Relaxed structures from a DFT study of a free-standing (110) film of 8 cation layers cut from polar orthorhombic (Pca21) ZrO2; polar axis c, at -3% biaxial strain, bare

They can include metastable forms, forms that only their symmetry keeps from distorting, and reference structures, such as a clean host or a free molecule. Many lattices were held, and may come from another functional. Learned potentials proposed many of the starting structures, and made any amorphous part.

A bulk crystal (ZrO2), relaxed in r2SCAN+rVV10 with the lattice of the film's plane held:
{"group": "P2_1", "cell": {"a": 5.047, "b": 4.932, "c": 5.242, "beta": 92.9}, "sites": [["O", "2a", 0.0814, 0.3757, 0.8759], ["O", "2a", 0.0823, 0.8813, 0.62], ["O", "2a", 0.4557, 0.5087, 0.2381], ["O", "2a", 0.4589, 0.0129, 0.2601], ["Zr", "2a", 0.2633, 0.7632, 0.9686], ["Zr", "2a", 0.2725, 0.2601, 0.5297]]}

A film (32 O and 16 Zr atoms), relaxed in r2SCAN+rVV10:
48
Lattice="4.9321 0 0 0 7.0904 0 0 0 28" pbc="T T F"
O 1.909 1.502 7.016
O 4.742 4.987 7.473
O 2.194 5.243 7.67
Zr 1.032 3.304 7.788
Zr 1.071 6.985 7.814
O 4.622 1.675 7.914
O 2.413 3.153 9.234
Zr 3.532 5.131 9.165
O 2.356 0.045 9.494
O 4.856 6.714 9.585
Zr 3.744 1.607 9.673
O 4.921 3.606 9.71
O 2.706 4.888 11.142
O 0.091 1.574 11.263
Zr 1.241 3.478 11.437
Zr 1.334 6.997 11.44
O 2.544 1.861 11.502
O 0.342 5.336 11.937
O 2.964 6.846 12.684
Zr 3.749 1.632 13.194
Zr 3.718 5.085 13.25
O 0.08 3.276 13.28
O 0.538 0.455 13.471
O 2.506 3.466 13.462
O 2.981 1.123 15.017
O 4.931 5.323 14.96
O 2.497 5.513 15.1
Zr 1.266 3.686 15.177
Zr 1.213 0.034 15.343
O 0.478 1.953 15.795
O 2.988 3.401 16.353
Zr 3.708 5.307 16.838
Zr 3.684 1.618 16.988
O 0.015 6.955 17.09
O 0.562 4.231 17.201
O 2.459 7.054 17.281
O 4.919 1.956 18.705
O 2.993 4.833 18.732
O 2.497 2.052 18.815
Zr 1.225 0.299 19.085
Zr 1.228 3.702 19.101
O 0.458 5.6 19.48
O 2.805 7.077 20.429
Zr 3.756 1.928 20.51
Zr 3.698 5.232 20.563
O 0.025 3.561 20.763
O 0.338 0.757 20.926
O 2.515 3.681 20.984

A film (32 O and 16 Zr atoms), relaxed in r2SCAN+rVV10:
48
Lattice="4.9321 0 0 0 7.0904 0 0 0 27.4" pbc="T T F"
O 2.776 0.878 7.036
O 4.917 5.093 6.981
O 2.428 5.202 7.162
Zr 1.177 3.536 7.393
Zr 1.23 6.833 7.449
O 0.308 1.685 7.546
O 2.915 3.162 8.405
Zr 3.64 5.059 8.823
Zr 3.622 1.358 8.874
O 0.513 3.961 9.225
O 4.9 6.716 9.158
O 2.386 6.774 9.244
O 4.866 1.732 10.685
O 3.018 4.477 10.737
O 2.424 1.811 10.794
Zr 1.165 0.058 10.967
Zr 1.181 3.441 11.123
O 0.538 5.361 11.65
O 3.016 6.821 12.004
Zr 3.632 1.626 12.578
Zr 3.637 5.053 12.71
O 0.583 0.651 12.936
O 4.888 3.272 12.892
O 2.4 3.362 12.967
O 4.866 5.421 14.428
O 3.049 1.042 14.46
O 2.422 5.511 14.502
Zr 1.171 3.73 14.685
Zr 1.166 0.066 14.817
O 0.549 1.962 15.389
O 3.005 3.422 15.742
Zr 3.646 5.342 16.271
Zr 3.631 1.634 16.429
O 4.889 6.972 16.6
O 0.551 4.307 16.658
O 2.399 7.052 16.712
O 4.851 2.011 18.151
O 2.433 2.069 18.238
O 2.979 4.821 18.169
Zr 1.155 0.337 18.522
Zr 1.174 3.726 18.57
O 0.449 5.624 18.989
O 2.781 0.009 19.843
Zr 3.696 1.953 19.948
Zr 3.643 5.246 20.001
O 4.895 3.583 20.231
O 0.317 0.823 20.36
O 2.453 3.69 20.419

A film (32 O and 16 Zr atoms), relaxed in r2SCAN+rVV10:
48
Lattice="4.9321 0 0 0 7.0904 0 0 0 29.2" pbc="T T F"
O 1.962 1.429 7.009
O 4.879 4.833 7.633
O 2.328 5.237 7.788
Zr 1.184 3.198 7.912
Zr 1.195 6.953 7.926
O 4.788 1.607 8.155
O 2.642 3.065 9.239
Zr 3.642 5.036 9.28
O 2.453 0.113 9.591
O 0.021 6.641 9.735
Zr 3.919 1.579 9.934
O 0.124 3.506 9.984
O 2.471 4.977 11.055
Zr 1.471 6.833 11.459
O 0.146 1.41 11.651
O 2.594 1.877 11.688
Zr 1.237 3.494 11.774
O 0.235 5.363 12.18
O 2.709 6.779 13.068
Zr 3.697 1.64 13.436
O 0.135 3.223 13.592
O 2.584 3.747 13.6
Zr 3.962 5.309 13.818
O 0.021 0.149 14.146
O 2.486 1.561 15.051
Zr 1.496 3.49 15.382
O 0.12 5.055 15.598
O 2.602 5.576 15.608
Zr 1.231 0.069 15.76
O 0.244 2.02 16.13
O 2.702 3.437 17.019
Zr 3.704 5.306 17.425
O 2.612 0.303 17.547
O 0.129 6.922 17.51
Zr 3.938 1.966 17.74
O 0.006 3.823 18.143
O 2.589 5.295 19.212
Zr 1.453 0.13 19.263
O 2.487 2.161 19.465
O 4.92 1.597 19.609
Zr 1.176 3.764 19.918
O 0.175 5.735 19.957
O 2.323 0.103 21.042
Zr 3.66 1.85 21.274
Zr 3.652 5.605 21.287
O 4.797 3.562 21.411
O 2.415 3.97 21.566
O 4.428 0.282 22.191
